Relaxed structures from a DFT study of HF adsorbed on fluorinated bixbyite Y2O3(111), with 9.3 F per nm²

They can include metastable forms and reference structures, such as a clean host or a free molecule. Learned potentials proposed many of the starting structures, and made any amorphous part.

A slab (F19HO63Y48), relaxed in r2SCAN+rVV10 with the first 40 atoms held:
131
Lattice="14.9658 0 0 -7.4829 12.9608 0 0 0 25" pbc="T T F"
O -0.028 6.558 5
O -1.793 9.699 5
O 1.81 9.658 5.001
O 3.585 6.307 5.317
O -3.818 6.697 5.316
O 0.222 12.912 5.317
O 9.199 3.11 5.449
O 7.665 6.412 5.45
O 10.955 0.029 5.457
O 5.573 3.434 5.451
O 2.027 3.454 5.459
O 9.457 9.473 5.458
Y 7.277 2.026 5.811
Y 9.565 5.29 5.811
Y 5.596 5.64 5.811
Y -0.003 8.639 5.75
Y -1.866 5.791 5.893
Y 3.393 8.45 5.894
Y -1.538 11.675 5.894
Y 11.103 2.109 6.04
Y 3.754 2.286 6.041
Y 1.62 5.535 6.039
Y 7.582 8.562 6.041
Y -3.504 8.785 6.039
Y 1.873 11.597 6.039
Y 0.318 2.337 6.259
Y -5.621 11.512 6.259
Y 5.294 12.068 6.259
O 1.976 0.774 6.368
O 13.301 1.325 6.368
O 7.161 10.857 6.368
O 5.379 0.816 6.641
O 11.563 4.25 6.64
O 5.496 7.889 6.642
O -0.355 4.382 6.806
O 3.86 10.463 6.805
O -3.515 11.072 6.805
O -1.696 7.598 7.076
O 1.743 7.694 7.076
O -0.058 10.624 7.076
O 7.551 2.276 7.99
O 5.678 5.31 7.97
O 9.223 5.397 7.975
O 11.062 1.889 8.211
O 3.574 2.448 8.213
O 7.792 8.622 8.204
O -4.043 8.652 8.338
O 2.049 12.114 8.346
O 0.318 2.217 8.426
O 1.983 5.152 8.354
O -5.742 11.552 8.41
O 5.403 12.139 8.427
Y 2.066 0.863 8.83
Y 11.026 4.187 8.826
Y 5.818 7.455 8.82
Y 7.197 10.731 8.834
Y 5.597 1.313 8.916
Y 13.177 1.352 8.867
Y 0.011 4.37 9.001
Y -3.714 10.756 8.992
Y 3.69 10.803 9.026
Y 9.132 1.181 9.149
Y 3.951 4.466 9.116
Y 9.361 7.303 9.118
Y 7.487 4.313 9.154
Y 1.855 7.304 9.202
Y -2.105 7.701 9.187
Y 0.234 10.914 9.188
O -3.529 12.902 9.618
O -1.978 3.48 9.673
O -0.195 6.538 9.701
O 1.925 9.534 9.711
O 5.457 9.513 9.669
O -1.745 9.839 9.673
F -7.472 12.953 9.655
O 7.261 0.031 9.755
O 11.284 6.245 9.811
O 3.916 6.671 9.828
O 5.683 3.285 9.904
O 9.341 3.312 9.944
O 7.423 6.424 9.949
O 7.62 10.708 11.131
O 13.048 1.038 11.199
O 1.876 1.221 11.169
O 0.178 4.197 11.316
O -3.931 10.69 11.308
O 9.423 0.977 11.417
O 3.563 4.264 11.365
O 9.384 7.726 11.362
O 3.77 11.004 11.357
O 1.814 7.442 11.511
O -1.955 7.649 11.503
O 0.056 10.806 11.466
O 5.562 1.125 11.558
F 11.187 4.331 11.575
F 5.669 7.564 11.617
O 7.486 4.302 11.662
Y 0.016 0.008 11.842
Y 3.741 0.009 11.817
Y -1.803 3.178 11.844
Y 5.61 9.825 11.834
Y -0.08 6.472 11.94
Y -1.853 9.791 11.93
Y 3.658 6.43 12.016
Y -3.751 6.576 12.009
Y 1.898 9.713 11.961
Y -0.044 12.955 11.991
Y 9.295 3.132 12.086
Y 5.574 3.224 12.053
Y 7.561 6.432 12.081
Y 9.317 9.755 12.249
Y 1.862 3.192 12.281
Y 11.233 0.005 12.495
F -1.854 5.308 12.921
F 3.81 8.683 12.895
F 5.919 11.788 12.937
F 11.313 2.326 12.989
F -0.017 8.631 13.025
F -2.013 11.823 12.985
F -5.697 11.994 13.02
F 7.554 2.061 13.145
F 5.49 5.453 13.065
F 9.439 5.526 13.09
F 7.435 8.698 13.102
F 1.811 11.781 13.118
O -0.058 2.03 13.171
F 3.638 2.117 13.193
F 1.862 5.325 13.22
F -3.835 8.659 13.215
H -0.299 1.887 14.092
F 11.505 0.027 14.496

A slab (F19HO63Y48), relaxed in r2SCAN+rVV10 with the first 40 atoms held:
131
Lattice="14.9658 0 0 -7.4829 12.9608 0 0 0 25" pbc="T T F"
O -0.028 6.558 5
O -1.793 9.699 5
O 1.81 9.658 5.001
O 3.585 6.307 5.317
O -3.818 6.697 5.316
O 0.222 12.912 5.317
O 9.199 3.11 5.449
O 7.665 6.412 5.45
O 10.955 0.029 5.457
O 5.573 3.434 5.451
O 2.027 3.454 5.459
O 9.457 9.473 5.458
Y 7.277 2.026 5.811
Y 9.565 5.29 5.811
Y 5.596 5.64 5.811
Y -0.003 8.639 5.75
Y -1.866 5.791 5.893
Y 3.393 8.45 5.894
Y -1.538 11.675 5.894
Y 11.103 2.109 6.04
Y 3.754 2.286 6.041
Y 1.62 5.535 6.039
Y 7.582 8.562 6.041
Y -3.504 8.785 6.039
Y 1.873 11.597 6.039
Y 0.318 2.337 6.259
Y -5.621 11.512 6.259
Y 5.294 12.068 6.259
O 1.976 0.774 6.368
O 13.301 1.325 6.368
O 7.161 10.857 6.368
O 5.379 0.816 6.641
O 11.563 4.25 6.64
O 5.496 7.889 6.642
O -0.355 4.382 6.806
O 3.86 10.463 6.805
O -3.515 11.072 6.805
O -1.696 7.598 7.076
O 1.743 7.694 7.076
O -0.058 10.624 7.076
O 7.561 2.273 7.988
O 5.687 5.311 7.973
O 9.225 5.385 7.986
O 11.057 1.887 8.209
O 3.582 2.445 8.211
O 7.785 8.621 8.216
O 1.99 5.155 8.341
O -4.049 8.641 8.34
O 2.047 12.112 8.344
O 0.329 2.22 8.422
O -5.747 11.551 8.415
O 5.4 12.137 8.43
Y 2.072 0.86 8.838
Y 13.191 1.365 8.845
Y 11.038 4.173 8.84
Y 5.817 7.454 8.825
Y 5.591 1.316 8.904
Y 7.198 10.742 8.866
Y 0.013 4.382 8.999
Y -3.717 10.749 8.991
Y 3.684 10.795 9.009
Y 9.128 1.174 9.139
Y 3.949 4.464 9.123
Y 9.355 7.295 9.13
Y 7.491 4.307 9.161
Y 1.86 7.296 9.191
Y -2.111 7.695 9.188
Y 0.232 10.913 9.187
O -3.503 12.885 9.6
F 0.009 0.006 9.696
O -1.959 3.479 9.673
O -0.196 6.567 9.675
O 1.924 9.528 9.701
O 5.432 9.52 9.693
O -1.741 9.837 9.677
O 7.26 0.037 9.754
O 11.278 6.226 9.828
O 3.921 6.672 9.827
O 5.688 3.283 9.901
O 9.346 3.283 9.973
O 7.415 6.411 9.965
O 12.968 1.025 11.125
O 1.952 1.206 11.128
O 7.594 10.669 11.152
O 0.208 4.297 11.278
O -3.932 10.68 11.305
O 9.456 0.895 11.441
O 3.574 4.271 11.36
O 9.378 7.71 11.378
O 3.705 11.041 11.384
O 1.818 7.442 11.501
O -1.964 7.648 11.5
O 0.08 10.819 11.467
O 5.558 1.134 11.557
F 11.193 4.291 11.642
F 5.666 7.576 11.638
O 7.487 4.279 11.693
Y 3.735 0.007 11.803
Y 5.614 9.835 11.846
Y 0.053 0.142 11.911
Y -1.696 3.176 11.894
Y -0.08 6.468 11.924
Y 1.874 9.646 11.944
Y -1.859 9.785 11.926
Y 7.38 0.001 11.978
Y 5.529 3.238 12.047
Y 3.653 6.403 12.018
Y -3.749 6.558 12.02
Y 9.299 3.126 12.11
Y 7.555 6.423 12.095
Y 9.305 9.754 12.246
Y 11.361 0.088 12.258
Y 1.779 3.154 12.318
O -0.061 2.063 12.889
F -1.839 5.316 12.925
F 3.797 8.709 12.904
F -0.017 8.636 13.014
F -1.998 11.824 12.974
F 5.845 11.876 12.954
F -5.689 12.001 13.007
F 11.344 2.24 13.066
F 5.495 5.458 13.074
F 9.432 5.508 13.107
F 7.425 8.702 13.129
F 7.608 2.002 13.165
F 3.636 2.125 13.182
F 1.873 5.337 13.222
F -3.829 8.659 13.215
F 1.544 11.559 13.489
H 2.434 12.058 14.131
F 3.333 12.58 14.416

A slab (F19HO63Y48), relaxed in r2SCAN+rVV10 with the first 40 atoms held:
131
Lattice="14.9658 0 0 -7.4829 12.9608 0 0 0 25" pbc="T T F"
O -0.028 6.558 5
O -1.793 9.699 5
O 1.81 9.658 5.001
O 3.585 6.307 5.317
O -3.818 6.697 5.316
O 0.222 12.912 5.317
O 9.199 3.11 5.449
O 7.665 6.412 5.45
O 10.955 0.029 5.457
O 5.573 3.434 5.451
O 2.027 3.454 5.459
O 9.457 9.473 5.458
Y 7.277 2.026 5.811
Y 9.565 5.29 5.811
Y 5.596 5.64 5.811
Y -0.003 8.639 5.75
Y -1.866 5.791 5.893
Y 3.393 8.45 5.894
Y -1.538 11.675 5.894
Y 11.103 2.109 6.04
Y 3.754 2.286 6.041
Y 1.62 5.535 6.039
Y 7.582 8.562 6.041
Y -3.504 8.785 6.039
Y 1.873 11.597 6.039
Y 0.318 2.337 6.259
Y -5.621 11.512 6.259
Y 5.294 12.068 6.259
O 1.976 0.774 6.368
O 13.301 1.325 6.368
O 7.161 10.857 6.368
O 5.379 0.816 6.641
O 11.563 4.25 6.64
O 5.496 7.889 6.642
O -0.355 4.382 6.806
O 3.86 10.463 6.805
O -3.515 11.072 6.805
O -1.696 7.598 7.076
O 1.743 7.694 7.076
O -0.058 10.624 7.076
O 7.544 2.291 7.983
O 5.673 5.311 7.972
O 9.228 5.401 7.979
O 11.057 1.894 8.201
O 3.568 2.448 8.22
O 7.797 8.622 8.209
O 2.055 12.117 8.329
O 0.315 2.214 8.427
O 1.979 5.153 8.357
O -4.034 8.648 8.354
O -5.743 11.551 8.42
O 5.403 12.135 8.418
Y 13.175 1.357 8.846
Y 11.032 4.185 8.822
Y 5.818 7.449 8.821
Y 7.196 10.737 8.838
Y 2.057 0.867 8.861
Y 5.586 1.321 8.921
Y 0.019 4.361 9.026
Y -3.71 10.759 8.998
Y 3.689 10.786 8.989
Y 9.123 1.187 9.102
Y 3.938 4.469 9.139
Y 9.364 7.302 9.131
Y 7.483 4.317 9.151
Y 1.85 7.305 9.197
Y -2.099 7.695 9.2
Y 0.24 10.916 9.182
O -3.531 12.902 9.619
O 7.267 0.03 9.724
O -1.979 3.477 9.676
O -0.194 6.534 9.709
O 1.923 9.545 9.692
O 5.459 9.513 9.665
O -1.727 9.843 9.69
F 7.476 12.956 9.672
O 11.288 6.224 9.841
O 3.913 6.677 9.822
O 5.678 3.3 9.899
O 9.343 3.31 9.947
O 7.422 6.417 9.959
O 12.94 1.005 11.13
O 1.865 1.181 11.209
O 7.578 10.719 11.17
O -3.927 10.687 11.317
O 3.769 11.026 11.286
O 9.449 0.945 11.356
O 0.16 4.205 11.356
O 3.576 4.287 11.405
O 9.383 7.725 11.374
O 5.594 1.131 11.491
O 1.818 7.502 11.48
O -1.953 7.661 11.516
O 0.101 10.843 11.497
F 5.669 7.585 11.608
O 7.487 4.285 11.68
F 11.186 4.269 11.668
Y 3.741 0.033 11.822
Y 5.613 9.826 11.822
Y 0.011 0.021 11.87
Y -1.784 3.173 11.867
Y 1.909 9.704 11.945
Y -1.839 9.798 11.937
Y 7.414 0.02 11.953
Y 5.54 3.233 12.045
Y 3.648 6.441 12.018
Y -0.052 6.465 11.957
Y -3.74 6.572 12.029
Y 9.283 3.131 12.084
Y 7.553 6.427 12.09
Y 11.237 0.014 12.252
Y 9.322 9.755 12.26
Y 1.848 3.204 12.453
F -1.869 5.322 12.917
F 3.819 8.739 12.903
F -0.004 8.663 13.026
F -1.987 11.85 12.969
F 5.743 11.851 13.004
F -5.723 11.966 13.032
O -0.33 1.888 13.085
F 3.755 2.061 13.093
F 11.26 2.154 13.11
F 1.846 5.497 13.135
F 5.516 5.491 13.056
F 9.432 5.518 13.094
F 7.423 8.707 13.109
F 7.614 2.004 13.155
F -3.842 8.659 13.23
F 2.036 11.82 13.223
H 0.091 2.161 13.929
F 1.438 3.028 14.486

A slab (F19HO63Y48), relaxed in r2SCAN+rVV10 with the first 40 atoms held:
131
Lattice="14.9658 0 0 -7.4829 12.9608 0 0 0 25" pbc="T T F"
O -0.028 6.558 5
O -1.793 9.699 5
O 1.81 9.658 5.001
O 3.585 6.307 5.317
O -3.818 6.697 5.316
O 0.222 12.912 5.317
O 9.199 3.11 5.449
O 7.665 6.412 5.45
O 10.955 0.029 5.457
O 5.573 3.434 5.451
O 2.027 3.454 5.459
O 9.457 9.473 5.458
Y 7.277 2.026 5.811
Y 9.565 5.29 5.811
Y 5.596 5.64 5.811
Y -0.003 8.639 5.75
Y -1.866 5.791 5.893
Y 3.393 8.45 5.894
Y -1.538 11.675 5.894
Y 11.103 2.109 6.04
Y 3.754 2.286 6.041
Y 1.62 5.535 6.039
Y 7.582 8.562 6.041
Y -3.504 8.785 6.039
Y 1.873 11.597 6.039
Y 0.318 2.337 6.259
Y -5.621 11.512 6.259
Y 5.294 12.068 6.259
O 1.976 0.774 6.368
O 13.301 1.325 6.368
O 7.161 10.857 6.368
O 5.379 0.816 6.641
O 11.563 4.25 6.64
O 5.496 7.889 6.642
O -0.355 4.382 6.806
O 3.86 10.463 6.805
O -3.515 11.072 6.805
O -1.696 7.598 7.076
O 1.743 7.694 7.076
O -0.058 10.624 7.076
O 7.546 2.292 7.982
O 5.691 5.322 7.978
O 9.226 5.409 7.988
O 11.054 1.88 8.2
O 3.571 2.456 8.207
O 7.809 8.612 8.218
O 2.051 12.107 8.34
O 0.323 2.221 8.424
O 1.973 5.168 8.35
O -4.038 8.642 8.36
O -5.743 11.552 8.416
O 5.408 12.127 8.42
Y 2.064 0.864 8.838
Y 11.037 4.157 8.824
Y 5.835 7.452 8.825
Y 5.583 1.328 8.902
Y 13.182 1.35 8.851
Y 7.202 10.742 8.852
Y 0 4.38 9.004
Y -3.707 10.761 8.989
Y 3.694 10.78 8.994
Y 9.118 1.181 9.107
Y 3.936 4.477 9.118
Y 7.484 4.318 9.165
Y 1.85 7.307 9.202
Y 9.383 7.294 9.165
Y -2.117 7.701 9.209
Y 0.24 10.914 9.188
O -3.509 12.898 9.594
F 0 0.006 9.694
O 7.248 0.034 9.732
O -1.959 3.456 9.669
O -0.215 6.581 9.718
O 1.921 9.534 9.709
O 5.463 9.504 9.67
O -1.724 9.84 9.698
O 11.304 6.182 9.813
O 3.918 6.685 9.826
O 5.668 3.3 9.887
O 9.331 3.3 9.953
O 7.455 6.436 9.999
O 12.919 0.981 11.137
O 1.932 1.203 11.124
O 7.584 10.698 11.163
O 0.202 4.279 11.274
O -3.948 10.697 11.269
O 3.772 11.008 11.291
O 9.436 0.92 11.36
O 3.556 4.282 11.359
O 5.559 1.152 11.531
O 1.816 7.459 11.517
O 9.485 7.704 11.5
O 0.107 10.85 11.503
F 11.217 4.152 11.63
F 5.673 7.56 11.641
O -2.049 7.672 11.587
O 7.451 4.267 11.672
Y 3.729 0.021 11.795
Y 5.621 9.821 11.827
Y 0.009 0.12 11.912
Y -1.69 3.114 11.886
Y -0.081 6.479 11.949
Y -1.846 9.827 11.941
Y 7.393 0.027 11.955
Y 5.502 3.249 12.034
Y 3.645 6.412 12.017
Y 11.248 6.368 12.025
Y 1.914 9.7 11.956
Y 9.267 3.105 12.094
Y 7.569 6.408 12.122
Y 9.3 9.811 12.247
Y 11.229 0 12.261
Y 1.763 3.144 12.313
O -0.067 2.037 12.898
F -1.815 5.235 12.885
F 3.816 8.725 12.907
F 9.414 5.345 13.042
F -0.015 8.662 13.009
F -1.988 11.869 12.951
F 5.761 11.861 13.009
F -5.705 12.023 13.007
F 11.252 2.107 13.147
F 5.49 5.46 13.085
F 7.429 8.709 13.112
F 7.619 1.984 13.177
F 3.631 2.12 13.17
F 1.842 5.344 13.216
F 2.054 11.775 13.243
F -3.755 9.388 13.583
H -3.683 8.206 14.061
F -3.674 7.188 14.218
